Relaxed structures from a DFT study of the reaction O-SiH2(NEt2)* + NH2 → O-SiH(NEt2)* + NH3 (hydrogen abstraction by a radical; following O-H* + SiH2(NEt2)2 → O-SiH2(NEt2)* + HNEt2; the grafted Si is bonded to one O of the surface) on α-cristobalite SiO2(101) with 4.9 single silanols per nm²

They can include metastable forms, forms that only their symmetry keeps from distorting, and reference structures, such as a clean host or a free molecule. Many lattices were held, and may come from another functional. Learned potentials proposed many of the starting structures, and made any amorphous part.

A slab (4 C, 29 H, 2 N, 64 O and 33 Si atoms, net moment 1 μB), relaxed in r2SCAN+rVV10 with the first 40 atoms held:
132
Lattice="12.8567 0 0 -2.0524 12.6918 0 0 0 25" pbc="T T F"
H 7.08 2.814 6
H 3.353 5.987 6
H -0.375 9.16 6
H 8.755 12.333 6
H 1.73 0.184 6.474
H 10.859 3.357 6.474
H 7.132 6.53 6.474
H 3.405 9.703 6.474
O 5.86 1.102 7.332
O 2.133 4.275 7.332
O 11.262 7.448 7.332
O 7.535 10.621 7.332
Si 6.589 2.542 7.355
Si 2.862 5.715 7.355
Si -0.866 8.888 7.355
Si 8.264 12.061 7.355
Si 2.254 0.294 7.843
O 9.266 0.518 7.774
Si 11.383 3.467 7.843
O 5.539 3.691 7.774
Si 7.656 6.64 7.843
O 1.812 6.864 7.774
Si 3.929 9.813 7.843
O 10.942 10.037 7.774
O 0 2.816 7.898
O 9.129 5.989 7.898
O 5.402 9.162 7.898
O 1.675 12.335 7.898
Si 5.232 0.017 8.345
O 2.383 1.84 8.29
Si 1.505 3.19 8.345
O 11.512 5.013 8.29
Si 10.634 6.363 8.345
O 7.785 8.186 8.29
Si 6.907 9.536 8.345
O 4.058 11.358 8.29
O 7.806 2.577 8.414
O 4.078 5.75 8.414
O 0.351 8.923 8.414
O 9.48 12.096 8.414
Si 10.778 11.24 8.847
Si 9.107 1.72 8.853
O 10.41 2.675 8.865
Si 5.376 4.892 8.859
O 6.682 5.844 8.865
Si 1.645 8.067 8.853
O 2.956 9.012 8.867
O -0.773 12.192 8.867
O 5.295 0.655 9.821
O 1.55 3.826 9.826
O 10.681 6.998 9.824
O 6.92 10.131 9.851
O 10.547 10.672 10.339
O 8.928 1.156 10.358
O 5.177 4.329 10.363
O 1.376 7.532 10.353
Si 4.629 0.337 11.25
O 0.107 2.117 11.201
O 9.222 5.305 11.206
O 1.829 11.593 11.162
Si 0.891 3.535 11.263
Si 10.013 6.721 11.257
O 5.52 8.449 11.315
Si 6.303 9.865 11.323
O 3.57 1.513 11.578
O -0.135 4.727 11.619
O 8.997 7.923 11.601
O 5.294 11.078 11.682
Si 9.412 1.354 11.891
Si 5.644 4.49 11.909
Si 1.913 7.675 11.873
Si 11.088 10.852 11.852
O 3.379 7.022 11.951
O -0.293 10.221 11.983
O 10.887 0.744 12.131
O 7.137 3.905 12.114
O 9.52 2.917 12.295
Si 1.234 10.623 12.326
O -1.642 12.409 12.271
O 5.776 0.364 12.389
Si 12.439 1.1 12.357
O 2.048 3.516 12.395
Si 8.678 4.294 12.357
O 5.72 6.033 12.375
O 11.169 6.715 12.389
Si 4.881 7.42 12.404
O 2.042 9.218 12.36
O 7.486 9.882 12.432
Si 3.359 2.626 12.736
O 8.368 0.565 12.839
O 4.63 3.623 12.832
Si -0.367 5.857 12.755
O 0.899 6.86 12.845
Si 8.825 9.039 12.766
O 10.074 10.063 12.831
Si 5.063 12.236 12.784
O 1.355 11.449 13.716
O -0.181 1.813 13.811
O 8.879 5.029 13.808
O 4.857 8.11 13.852
H 3.221 0.892 14.11
H 0.734 1.779 14.13
O 3.035 1.846 14.134
H 9.785 5.014 14.149
O -0.696 5.132 14.179
H 8.638 7.321 14.154
O 8.7 8.286 14.206
O 4.845 11.578 14.233
H -0.424 4.209 14.26
H 1.955 11.111 14.453
H 5.445 7.883 14.619
H 0.588 9.229 14.92
H 3.076 8.742 15.172
Si 4.43 11.152 15.737
H 0.953 7.741 15.788
C 1.032 8.829 15.834
H 7.321 8.32 15.94
N 2.758 10.674 15.888
N 6.414 7.85 16.034
C 2.498 9.211 15.972
H 5.293 10.014 16.147
H 0.877 11.402 16.476
H 4.627 12.323 16.622
H 2.191 12.552 16.599
H 0.43 9.171 16.68
C 1.924 11.506 16.783
H 2.887 8.809 16.919
H 6.284 7.633 17.025
C 2.071 11.191 18.263
H 1.771 10.165 18.489
H 3.105 11.324 18.594
H 1.439 11.86 18.854

A slab (4 C, 29 H, 2 N, 64 O and 33 Si atoms, net moment 1 μB), relaxed in r2SCAN+rVV10 with the first 40 atoms held:
132
Lattice="12.8567 0 0 -2.0524 12.6918 0 0 0 25" pbc="T T F"
H 7.08 2.814 6
H 3.353 5.987 6
H -0.375 9.16 6
H 8.755 12.333 6
H 1.73 0.184 6.474
H 10.859 3.357 6.474
H 7.132 6.53 6.474
H 3.405 9.703 6.474
O 5.86 1.102 7.332
O 2.133 4.275 7.332
O 11.262 7.448 7.332
O 7.535 10.621 7.332
Si 6.589 2.542 7.355
Si 2.862 5.715 7.355
Si -0.866 8.888 7.355
Si 8.264 12.061 7.355
Si 2.254 0.294 7.843
O 9.266 0.518 7.774
Si 11.383 3.467 7.843
O 5.539 3.691 7.774
Si 7.656 6.64 7.843
O 1.812 6.864 7.774
Si 3.929 9.813 7.843
O 10.942 10.037 7.774
O 0 2.816 7.898
O 9.129 5.989 7.898
O 5.402 9.162 7.898
O 1.675 12.335 7.898
Si 5.232 0.017 8.345
O 2.383 1.84 8.29
Si 1.505 3.19 8.345
O 11.512 5.013 8.29
Si 10.634 6.363 8.345
O 7.785 8.186 8.29
Si 6.907 9.536 8.345
O 4.058 11.358 8.29
O 7.806 2.577 8.414
O 4.078 5.75 8.414
O 0.351 8.923 8.414
O 9.48 12.096 8.414
Si 10.778 11.24 8.845
Si 9.108 1.722 8.852
O 10.41 2.676 8.867
Si 5.376 4.891 8.86
O 6.682 5.845 8.867
Si 1.645 8.067 8.857
O 2.958 9.012 8.868
O -0.772 12.191 8.869
O 5.297 0.655 9.821
O 1.55 3.83 9.824
O 10.698 6.999 9.821
O 6.907 10.112 9.864
O 10.534 10.675 10.336
O 8.934 1.16 10.359
O 5.182 4.314 10.36
O 1.38 7.545 10.363
O 0.119 2.122 11.208
O 9.213 5.316 11.19
Si 10.017 6.723 11.246
O 1.86 11.584 11.175
Si 4.637 0.339 11.252
Si 0.898 3.543 11.264
O 5.528 8.453 11.394
Si 6.316 9.86 11.351
O 3.568 1.505 11.583
O -0.132 4.732 11.622
O 9.005 7.934 11.569
O 5.321 11.083 11.724
Si 11.097 10.852 11.84
Si 9.429 1.372 11.887
Si 5.65 4.481 11.905
Si 1.915 7.678 11.887
O -0.286 10.216 11.941
O 3.375 7.013 11.957
O 10.898 0.751 12.132
O 7.146 3.9 12.116
O 9.541 2.935 12.284
Si 8.684 4.303 12.346
Si 1.229 10.621 12.327
O -1.634 12.407 12.265
O 5.789 0.38 12.388
Si 12.452 1.1 12.359
O 2.059 3.528 12.391
O 5.723 6.022 12.359
O 11.16 6.713 12.391
O 2.04 9.22 12.387
Si 4.869 7.4 12.453
O 7.511 9.88 12.45
Si 3.362 2.627 12.735
O 8.383 0.597 12.845
O 4.642 3.609 12.833
Si -0.372 5.861 12.758
Si 8.854 9.031 12.751
O 10.099 10.057 12.83
Si 5.082 12.265 12.793
O 0.889 6.867 12.852
O 1.267 11.473 13.708
O -0.168 1.805 13.816
O 8.896 5.047 13.792
O 4.772 7.974 13.932
H 3.178 0.889 14.091
H 0.749 1.78 14.131
O 3.023 1.848 14.132
H 9.803 5.01 14.134
H 8.718 7.28 14.117
O -0.716 5.13 14.177
O 8.756 8.246 14.175
H -0.426 4.213 14.265
O 4.854 11.63 14.268
H 1.868 11.247 14.481
H 5.469 8.264 14.616
H 0.972 9.114 14.999
H 3.503 9.298 15.125
H 7.364 8.712 15.481
Si 4.171 11.986 15.712
H 5.786 0.72 15.757
H 1.778 7.746 15.755
N 6.408 8.771 15.829
C 1.557 8.809 15.87
N 2.712 11.046 15.939
C 2.868 9.571 15.971
H 6.23 9.733 16.104
H 0.737 11.233 16.602
H 6.339 8.195 16.66
H 1.707 12.687 16.736
H 0.932 8.929 16.759
H 3.398 9.265 16.885
C 1.729 11.602 16.889
C 2.004 11.289 18.351
H 1.978 10.215 18.548
H 2.986 11.666 18.654
H 1.247 11.761 18.982

A slab (4 C, 26 H, 1 N, 64 O and 33 Si atoms, net moment 1 μB), relaxed in r2SCAN+rVV10 with the first 40 atoms held:
128
Lattice="12.8567 0 0 -2.0524 12.6918 0 0 0 25" pbc="T T F"
H 7.08 2.814 6
H 3.353 5.987 6
H -0.375 9.16 6
H 8.755 12.333 6
H 1.73 0.184 6.474
H 10.859 3.357 6.474
H 7.132 6.53 6.474
H 3.405 9.703 6.474
O 5.86 1.102 7.332
O 2.133 4.275 7.332
O 11.262 7.448 7.332
O 7.535 10.621 7.332
Si 6.589 2.542 7.355
Si 2.862 5.715 7.355
Si -0.866 8.888 7.355
Si 8.264 12.061 7.355
Si 2.254 0.294 7.843
O 9.266 0.518 7.774
Si 11.383 3.467 7.843
O 5.539 3.691 7.774
Si 7.656 6.64 7.843
O 1.812 6.864 7.774
Si 3.929 9.813 7.843
O 10.942 10.037 7.774
O 0 2.816 7.898
O 9.129 5.989 7.898
O 5.402 9.162 7.898
O 1.675 12.335 7.898
Si 5.232 0.017 8.345
O 2.383 1.84 8.29
Si 1.505 3.19 8.345
O 11.512 5.013 8.29
Si 10.634 6.363 8.345
O 7.785 8.186 8.29
Si 6.907 9.536 8.345
O 4.058 11.358 8.29
O 7.806 2.577 8.414
O 4.078 5.75 8.414
O 0.351 8.923 8.414
O 9.48 12.096 8.414
Si 9.108 1.722 8.848
Si 5.376 4.885 8.85
O 10.408 2.679 8.863
O 6.675 5.848 8.867
Si 1.654 8.068 8.863
O 2.957 9.021 8.864
Si 10.776 11.239 8.85
O -0.774 12.189 8.867
O 5.289 0.671 9.814
O 1.534 3.842 9.82
O 10.672 7.016 9.818
O 6.875 10.154 9.842
O 8.944 1.151 10.348
O 5.184 4.229 10.315
O 10.522 10.678 10.343
O 1.495 7.545 10.39
Si 4.592 0.415 11.239
O 0.068 2.192 11.233
O 9.127 5.417 11.207
Si 9.97 6.8 11.248
O 1.773 11.681 11.175
Si 0.866 3.603 11.263
Si 6.256 9.989 11.324
O 5.448 8.589 11.416
O 3.544 1.612 11.529
O -0.137 4.825 11.596
O 8.987 8.038 11.564
O 5.286 11.234 11.674
Si 5.648 4.473 11.846
Si 9.419 1.435 11.87
Si 1.924 7.763 11.944
Si 11.053 10.887 11.858
O -0.33 10.258 11.99
O 7.133 3.902 12.128
O 5.738 6.058 12.1
O 10.868 0.795 12.168
O 9.569 3.014 12.176
O -1.671 12.452 12.239
Si 8.668 4.344 12.339
O 3.384 7.149 12.258
Si 1.179 10.715 12.344
O 5.727 0.475 12.39
Si 12.425 1.148 12.377
O 2.025 3.601 12.394
O 11.114 6.775 12.393
Si 4.962 7.427 12.443
O 2.012 9.322 12.372
O 7.462 10.024 12.404
Si 3.334 2.698 12.715
Si -0.401 5.937 12.744
Si 8.761 9.129 12.743
O 8.327 0.748 12.834
O 4.609 3.695 12.818
Si 5.044 12.398 12.782
O 0.843 6.964 12.855
O 10.047 10.106 12.859
O 1.278 11.547 13.727
O -0.168 1.828 13.837
O 8.897 5.015 13.809
O 5.299 7.807 13.988
H 3.181 0.934 14.063
H 0.751 1.794 14.144
O 3.006 1.892 14.095
H 9.806 4.969 14.142
O 8.406 8.359 14.137
O -0.739 5.2 14.16
H 6.236 7.92 14.212
H -0.385 4.311 14.288
H 8.793 7.485 14.269
O 4.878 11.793 14.269
H 1.856 11.165 14.49
Si 4.365 10.406 14.979
H 0.26 9.484 15.07
H 2.587 8.552 15.231
H 4.907 0.654 15.653
N 2.761 10.59 15.694
C 0.693 9.176 16.025
C 2.211 9.242 15.998
H 5.352 10.081 16.049
H 0.382 8.146 16.218
H 6.329 0.145 16.565
C 5.239 0.202 16.59
H 0.267 9.804 16.81
C 2.549 11.535 16.814
H 1.468 11.66 16.947
H 2.615 8.894 16.96
H 4.956 0.873 17.404
H 2.936 11.086 17.742

A slab (4 C, 26 H, 1 N, 64 O and 33 Si atoms, net moment 1 μB), relaxed in r2SCAN+rVV10 with the first 40 atoms held:
128
Lattice="12.8567 0 0 -2.0524 12.6918 0 0 0 25" pbc="T T F"
H 7.08 2.814 6
H 3.353 5.987 6
H -0.375 9.16 6
H 8.755 12.333 6
H 1.73 0.184 6.474
H 10.859 3.357 6.474
H 7.132 6.53 6.474
H 3.405 9.703 6.474
O 5.86 1.102 7.332
O 2.133 4.275 7.332
O 11.262 7.448 7.332
O 7.535 10.621 7.332
Si 6.589 2.542 7.355
Si 2.862 5.715 7.355
Si -0.866 8.888 7.355
Si 8.264 12.061 7.355
Si 2.254 0.294 7.843
O 9.266 0.518 7.774
Si 11.383 3.467 7.843
O 5.539 3.691 7.774
Si 7.656 6.64 7.843
O 1.812 6.864 7.774
Si 3.929 9.813 7.843
O 10.942 10.037 7.774
O 0 2.816 7.898
O 9.129 5.989 7.898
O 5.402 9.162 7.898
O 1.675 12.335 7.898
Si 5.232 0.017 8.345
O 2.383 1.84 8.29
Si 1.505 3.19 8.345
O 11.512 5.013 8.29
Si 10.634 6.363 8.345
O 7.785 8.186 8.29
Si 6.907 9.536 8.345
O 4.058 11.358 8.29
O 7.806 2.577 8.414
O 4.078 5.75 8.414
O 0.351 8.923 8.414
O 9.48 12.096 8.414
Si 9.109 1.723 8.847
Si 5.377 4.885 8.848
O 10.408 2.681 8.862
O 6.675 5.849 8.866
Si 1.653 8.067 8.861
O 2.957 9.02 8.866
Si 10.777 11.239 8.852
O -0.773 12.19 8.866
O 5.276 0.668 9.817
O 1.535 3.851 9.815
O 10.672 7.023 9.815
O 6.868 10.147 9.847
O 8.953 1.151 10.347
O 5.19 4.227 10.312
O 10.54 10.679 10.348
O 1.482 7.53 10.38
O 0.086 2.194 11.231
O 9.115 5.439 11.204
Si 9.967 6.815 11.245
O 1.782 11.691 11.221
Si 4.595 0.429 11.254
Si 0.866 3.614 11.257
Si 6.258 10.008 11.336
O 3.549 1.628 11.549
O 5.438 8.616 11.459
O -0.151 4.824 11.584
O 8.991 8.058 11.56
O 5.307 11.271 11.679
Si 5.662 4.484 11.839
Si 9.437 1.456 11.863
Si 1.922 7.74 11.93
Si 11.067 10.891 11.866
O -0.317 10.264 12.016
O 7.142 3.906 12.128
O 5.762 6.074 12.073
O 10.882 0.81 12.169
O 9.59 3.038 12.15
O 3.382 7.115 12.22
O -1.661 12.457 12.243
Si 8.676 4.356 12.332
O 5.742 0.51 12.392
Si 12.44 1.156 12.378
O 2.029 3.634 12.383
O 11.112 6.782 12.39
Si 4.95 7.417 12.439
O 2.026 9.298 12.353
O 7.469 10.042 12.41
Si 1.201 10.694 12.37
Si 3.336 2.734 12.716
Si -0.41 5.933 12.738
Si 8.765 9.141 12.746
O 8.341 0.79 12.838
O 4.616 3.724 12.817
Si 5.062 12.439 12.785
O 0.843 6.95 12.851
O 10.054 10.113 12.863
O -0.149 1.839 13.836
O 8.908 5.015 13.807
O 1.324 11.474 13.78
O 5.239 7.737 14.01
H 0.774 1.816 14.135
O 2.982 1.965 14.11
H 9.819 4.971 14.135
O -0.757 5.19 14.148
O 8.408 8.366 14.136
H 3.25 1.034 14.164
H -0.399 4.303 14.278
H 8.814 7.501 14.274
H 6.168 7.861 14.256
O 4.893 11.842 14.278
H 1.927 11.106 14.51
Si 4.478 10.35 14.834
H 2.584 8.493 15.247
H 0.343 9.573 15.396
H 4.864 0.581 15.671
N 2.961 10.502 15.703
H 5.55 9.946 15.793
C 2.371 9.191 16.066
C 0.872 9.262 16.301
H 1.281 12.635 16.306
C 4.393 0.094 16.528
H 0.495 8.281 16.599
C 3.026 11.468 16.835
H 2.873 8.789 16.958
H 0.625 9.971 17.096
H 4.076 11.657 17.103
H 4.471 0.775 17.38
H 2.571 10.995 17.712

A slab (4 C, 26 H, 1 N, 64 O and 33 Si atoms, net moment 1 μB), relaxed in r2SCAN+rVV10 with the first 40 atoms held:
128
Lattice="12.8567 0 0 -2.0524 12.6918 0 0 0 25" pbc="T T F"
H 7.08 2.814 6
H 3.353 5.987 6
H -0.375 9.16 6
H 8.755 12.333 6
H 1.73 0.184 6.474
H 10.859 3.357 6.474
H 7.132 6.53 6.474
H 3.405 9.703 6.474
O 5.86 1.102 7.332
O 2.133 4.275 7.332
O 11.262 7.448 7.332
O 7.535 10.621 7.332
Si 6.589 2.542 7.355
Si 2.862 5.715 7.355
Si -0.866 8.888 7.355
Si 8.264 12.061 7.355
Si 2.254 0.294 7.843
O 9.266 0.518 7.774
Si 11.383 3.467 7.843
O 5.539 3.691 7.774
Si 7.656 6.64 7.843
O 1.812 6.864 7.774
Si 3.929 9.813 7.843
O 10.942 10.037 7.774
O 0 2.816 7.898
O 9.129 5.989 7.898
O 5.402 9.162 7.898
O 1.675 12.335 7.898
Si 5.232 0.017 8.345
O 2.383 1.84 8.29
Si 1.505 3.19 8.345
O 11.512 5.013 8.29
Si 10.634 6.363 8.345
O 7.785 8.186 8.29
Si 6.907 9.536 8.345
O 4.058 11.358 8.29
O 7.806 2.577 8.414
O 4.078 5.75 8.414
O 0.351 8.923 8.414
O 9.48 12.096 8.414
Si 9.1 1.717 8.856
O 10.409 2.667 8.869
Si 5.38 4.895 8.859
O 6.682 5.853 8.867
Si 1.655 8.07 8.862
O 2.96 9.021 8.864
Si 10.77 11.236 8.856
O -0.774 12.182 8.867
O 5.283 0.618 9.846
O 1.475 3.793 9.843
O 10.684 7.009 9.818
O 7.002 10.191 9.801
O 8.837 1.154 10.346
O 10.48 10.669 10.342
O 5.196 4.394 10.388
O 1.527 7.547 10.393
O 9.287 5.271 11.212
Si 10.016 6.718 11.249
O 5.46 8.549 11.184
Si 6.271 9.964 11.194
O 1.627 11.764 11.238
Si 4.592 0.41 11.29
Si 0.881 3.583 11.335
O 0.115 2.159 11.427
O 5.237 11.161 11.442
O 8.93 7.893 11.54
O 3.699 1.706 11.612
O -0.118 4.813 11.675
Si 9.359 1.303 11.874
Si 5.681 4.585 11.925
Si 10.986 10.832 11.872
O 10.826 0.659 11.979
Si 1.898 7.821 11.95
O -0.4 10.185 11.976
O 7.163 4.016 12.15
O 9.468 2.855 12.313
O 5.765 6.173 12.336
O 3.397 7.279 12.325
Si 4.958 7.547 12.335
O 1.987 9.385 12.341
O -1.743 12.373 12.326
O 2.111 3.659 12.381
Si 8.733 4.286 12.386
O 11.145 6.79 12.397
O 7.397 9.941 12.352
Si 1.074 10.726 12.363
O 5.717 0.274 12.46
Si 12.323 1.069 12.454
Si 8.695 9.022 12.669
Si 5.032 12.155 12.705
O 8.325 0.487 12.833
Si 3.407 2.782 12.792
Si -0.38 5.949 12.807
O 9.974 9.981 12.835
O 4.661 3.815 12.899
O 0.865 6.991 12.862
O 8.98 5.028 13.82
O 5.498 8.36 13.792
O 1.144 11.394 13.829
H 6.508 8.204 13.923
O 12.223 1.611 13.964
O 8.162 8.221 14.021
O 4.921 11.171 14.002
H 0.989 12.344 13.952
O 3.167 1.922 14.146
H 9.879 4.961 14.185
H 8.542 7.341 14.185
O -0.748 5.317 14.253
H 0.101 2.095 14.4
H -0.128 4.665 14.65
H 2.573 2.339 14.815
Si 5.105 9.793 14.82
H 1.822 7.476 15.152
H 6.404 9.818 15.505
H 4.291 7.336 15.735
N 3.73 9.352 15.657
H 3.005 11.308 15.655
H 1.803 10.104 16.007
C 2.198 7.451 16.177
C 2.839 10.385 16.215
C 3.607 8.012 16.26
H 2.197 6.409 16.509
H 1.501 8.003 16.812
H 3.941 8.035 17.306
C 3.042 10.628 17.703
H 4.078 10.902 17.922
H 2.398 11.446 18.031
H 2.789 9.749 18.301

A slab (4 C, 26 H, 1 N, 64 O and 33 Si atoms, net moment 1 μB), relaxed in r2SCAN+rVV10 with the first 40 atoms held:
128
Lattice="12.8567 0 0 -2.0524 12.6918 0 0 0 25" pbc="T T F"
H 7.08 2.814 6
H 3.353 5.987 6
H -0.375 9.16 6
H 8.755 12.333 6
H 1.73 0.184 6.474
H 10.859 3.357 6.474
H 7.132 6.53 6.474
H 3.405 9.703 6.474
O 5.86 1.102 7.332
O 2.133 4.275 7.332
O 11.262 7.448 7.332
O 7.535 10.621 7.332
Si 6.589 2.542 7.355
Si 2.862 5.715 7.355
Si -0.866 8.888 7.355
Si 8.264 12.061 7.355
Si 2.254 0.294 7.843
O 9.266 0.518 7.774
Si 11.383 3.467 7.843
O 5.539 3.691 7.774
Si 7.656 6.64 7.843
O 1.812 6.864 7.774
Si 3.929 9.813 7.843
O 10.942 10.037 7.774
O 0 2.816 7.898
O 9.129 5.989 7.898
O 5.402 9.162 7.898
O 1.675 12.335 7.898
Si 5.232 0.017 8.345
O 2.383 1.84 8.29
Si 1.505 3.19 8.345
O 11.512 5.013 8.29
Si 10.634 6.363 8.345
O 7.785 8.186 8.29
Si 6.907 9.536 8.345
O 4.058 11.358 8.29
O 7.806 2.577 8.414
O 4.078 5.75 8.414
O 0.351 8.923 8.414
O 9.48 12.096 8.414
Si 9.107 1.721 8.85
O 10.409 2.677 8.865
Si 5.377 4.889 8.854
O 6.679 5.847 8.867
Si 1.652 8.069 8.861
O 2.958 9.019 8.866
Si 10.777 11.238 8.851
O -0.773 12.189 8.868
O 5.281 0.653 9.823
O 1.538 3.829 9.826
O 10.663 7.007 9.823
O 6.903 10.164 9.833
O 5.178 4.285 10.34
O 10.534 10.67 10.344
O 8.929 1.153 10.351
O 1.461 7.543 10.38
O 0.084 2.148 11.224
O 9.172 5.35 11.21
O 1.774 11.645 11.196
Si 4.593 0.379 11.251
Si 0.871 3.565 11.266
Si 9.978 6.755 11.256
O 5.479 8.517 11.309
Si 6.261 9.936 11.293
O 3.552 1.577 11.556
O -0.145 4.774 11.604
O 8.969 7.966 11.596
O 5.254 11.151 11.64
Si 9.405 1.385 11.882
Si 5.643 4.489 11.879
Si 1.915 7.732 11.928
Si 11.052 10.857 11.866
O -0.33 10.232 12.014
O 10.868 0.762 12.147
O 7.127 3.902 12.128
O 5.74 6.056 12.237
O 3.384 7.113 12.171
O 9.53 2.953 12.252
O -1.676 12.419 12.268
O 5.737 0.418 12.396
Si 12.421 1.118 12.372
O 2.025 3.561 12.402
Si 8.667 4.313 12.357
O 11.132 6.746 12.391
Si 4.941 7.448 12.412
O 2.015 9.283 12.387
O 7.447 9.97 12.393
Si 1.184 10.676 12.367
Si 3.342 2.672 12.733
Si -0.395 5.896 12.747
O 8.337 0.629 12.827
O 4.607 3.678 12.827
O 0.859 6.912 12.846
Si 8.749 9.083 12.751
O 10.032 10.065 12.845
Si 5.036 12.297 12.76
O -0.193 1.816 13.829
O 8.886 5.02 13.814
O 1.275 11.503 13.753
O 5.164 8.034 13.908
H 3.196 0.92 14.092
O 3.032 1.879 14.124
H 0.72 1.779 14.152
H 9.792 4.978 14.155
O -0.732 5.163 14.164
H 6.077 8.205 14.181
O 8.401 8.35 14.164
O 4.85 11.594 14.201
H -0.41 4.26 14.276
H 8.687 7.434 14.264
H 1.897 11.237 14.518
H 0.963 9.061 15.031
H 3.519 9.181 15.089
H 1.764 7.662 15.746
Si 4.291 11.792 15.722
C 1.571 8.73 15.877
C 2.898 9.47 15.941
N 2.759 10.952 15.893
H 5.329 11.204 16.621
H 0.826 11.134 16.69
H 1.785 12.604 16.707
H 0.982 8.851 16.789
H 3.446 9.165 16.845
C 1.829 11.525 16.893
C 2.213 11.268 18.342
H 2.235 10.2 18.572
H 3.199 11.684 18.57
H 1.489 11.738 19.012

A slab (4 C, 26 H, 1 N, 64 O and 33 Si atoms, net moment 1 μB), relaxed in r2SCAN+rVV10 with the first 40 atoms held:
128
Lattice="12.8567 0 0 -2.0524 12.6918 0 0 0 25" pbc="T T F"
H 7.08 2.814 6
H 3.353 5.987 6
H -0.375 9.16 6
H 8.755 12.333 6
H 1.73 0.184 6.474
H 10.859 3.357 6.474
H 7.132 6.53 6.474
H 3.405 9.703 6.474
O 5.86 1.102 7.332
O 2.133 4.275 7.332
O 11.262 7.448 7.332
O 7.535 10.621 7.332
Si 6.589 2.542 7.355
Si 2.862 5.715 7.355
Si -0.866 8.888 7.355
Si 8.264 12.061 7.355
Si 2.254 0.294 7.843
O 9.266 0.518 7.774
Si 11.383 3.467 7.843
O 5.539 3.691 7.774
Si 7.656 6.64 7.843
O 1.812 6.864 7.774
Si 3.929 9.813 7.843
O 10.942 10.037 7.774
O 0 2.816 7.898
O 9.129 5.989 7.898
O 5.402 9.162 7.898
O 1.675 12.335 7.898
Si 5.232 0.017 8.345
O 2.383 1.84 8.29
Si 1.505 3.19 8.345
O 11.512 5.013 8.29
Si 10.634 6.363 8.345
O 7.785 8.186 8.29
Si 6.907 9.536 8.345
O 4.058 11.358 8.29
O 7.806 2.577 8.414
O 4.078 5.75 8.414
O 0.351 8.923 8.414
O 9.48 12.096 8.414
Si 9.107 1.721 8.85
O 10.409 2.677 8.865
Si 5.377 4.889 8.853
O 6.679 5.847 8.867
Si 1.652 8.069 8.86
O 2.958 9.019 8.866
Si 10.776 11.238 8.851
O -0.773 12.189 8.868
O 5.277 0.654 9.823
O 1.539 3.83 9.824
O 10.671 7.004 9.823
O 6.897 10.168 9.834
O 5.18 4.281 10.339
O 10.53 10.671 10.343
O 8.931 1.152 10.352
O 1.464 7.539 10.378
O 0.099 2.14 11.225
O 9.179 5.344 11.204
O 1.781 11.644 11.204
Si 4.598 0.38 11.255
Si 0.875 3.563 11.265
Si 9.985 6.75 11.254
O 5.484 8.514 11.308
Si 6.267 9.933 11.3
O 3.555 1.575 11.567
O -0.149 4.766 11.603
O 8.975 7.96 11.589
O 5.26 11.141 11.672
Si 9.413 1.383 11.881
Si 5.65 4.485 11.876
Si 1.921 7.725 11.925
Si 11.055 10.85 11.864
O -0.326 10.223 11.996
O 10.877 0.761 12.143
O 7.134 3.897 12.124
O 5.748 6.053 12.23
O 3.39 7.108 12.168
O 9.538 2.951 12.252
O -1.67 12.41 12.272
O 5.747 0.424 12.393
Si 12.431 1.112 12.373
O 2.033 3.573 12.396
Si 8.673 4.31 12.353
O 11.135 6.739 12.393
Si 4.948 7.443 12.409
O 2.02 9.277 12.383
O 7.458 9.96 12.393
Si 1.185 10.666 12.361
Si 3.343 2.68 12.734
Si -0.391 5.889 12.747
Si 8.758 9.072 12.75
O 8.348 0.628 12.831
O 4.616 3.677 12.828
O 0.864 6.904 12.842
O 10.042 10.053 12.845
Si 5.043 12.302 12.776
O -0.182 1.813 13.828
O 8.89 5.02 13.809
O 1.255 11.488 13.754
O 5.173 8.021 13.907
H 3.222 0.954 14.13
O 3.012 1.903 14.13
H 0.731 1.774 14.151
H 9.795 4.975 14.152
O -0.72 5.158 14.167
H 8.693 7.41 14.248
H 6.085 8.189 14.183
O 8.413 8.33 14.158
O 4.832 11.643 14.238
H -0.402 4.252 14.274
H 1.86 11.223 14.519
H 1.154 8.97 14.978
H 3.684 9.318 15.076
H 5.611 0.721 15.605
H 2.068 7.63 15.666
Si 4.138 12.036 15.671
C 1.779 8.672 15.824
C 3.033 9.524 15.928
N 2.76 10.98 15.924
H 1.167 8.712 16.728
H 0.817 10.997 16.706
H 3.596 9.242 16.829
H 1.675 12.521 16.81
C 1.792 11.44 16.939
C 2.184 11.13 18.376
H 2.241 10.054 18.558
H 3.158 11.565 18.616
H 1.445 11.545 19.065
